Relaxed point defects in Sc2InN (P63/mmc)

Each is one defect in a periodic cell, named by the atoms that it adds and removes. Nearby atoms may have rearranged, and its site needn't be the most stable one. Unless it was free, the lattice is the bulk crystal's, which may come from another functional.

One interstitial H atom (HIn14N14Sc28), relaxed in r2SCAN with the lattice free:
57
Lattice="6.539 5.663 0 1.6348 -8.4945 0 0 0 -14.8479" pbc="T T T"
Sc 1.634 -4.702 -13.675
Sc 4.903 -4.701 -13.676
Sc 3.272 -1.872 -13.676
Sc 6.538 -1.874 -13.676
Sc 1.635 0.96 -13.684
Sc 4.906 0.96 -13.675
Sc 6.539 3.79 -13.675
In 1.636 -6.594 -11.172
In 3.27 -3.757 -11.169
In 6.538 -3.76 -11.169
In 1.637 -0.925 -11.172
In 4.906 -0.929 -11.169
In 3.266 1.904 -11.172
In 6.539 1.904 -11.169
Sc 1.632 -4.709 -8.663
Sc 4.904 -4.709 -8.662
Sc 3.265 -1.868 -8.662
Sc 6.545 -1.869 -8.662
Sc 1.635 0.96 -8.66
Sc 4.901 0.966 -8.663
Sc 6.546 3.792 -8.663
N 3.271 -5.624 -7.473
N 1.637 -2.823 -7.468
N 4.905 -2.816 -7.463
N 8.154 -2.826 -7.473
N 3.289 0.004 -7.473
N 6.532 0.018 -7.468
N 4.91 2.853 -7.468
Sc 1.642 -6.593 -6.271
Sc 3.268 -3.762 -6.263
Sc 6.542 -3.759 -6.263
Sc 1.634 -0.921 -6.271
Sc 4.903 -0.925 -6.263
Sc 3.264 1.899 -6.271
Sc 6.539 1.904 -6.265
H 1.635 0.96 -5.552
In 1.635 -4.722 -3.75
In 4.902 -4.716 -3.748
In 3.26 -1.863 -3.748
In 6.551 -1.867 -3.748
In 4.889 0.969 -3.75
In 6.556 3.8 -3.75
In 1.635 0.96 -3.547
Sc 1.617 -6.58 -1.215
Sc 3.27 -3.761 -1.231
Sc 6.541 -3.759 -1.231
Sc 1.634 -0.949 -1.215
Sc 4.903 -0.927 -1.231
Sc 3.288 1.913 -1.215
Sc 6.539 1.904 -1.236
N 3.27 -5.643 -0.029
N 1.635 -2.819 -0.027
N 4.905 -2.816 -0.032
N 8.17 -2.817 -0.029
N 3.274 0.013 -0.029
N 6.536 0.018 -0.027
N 4.908 2.85 -0.027
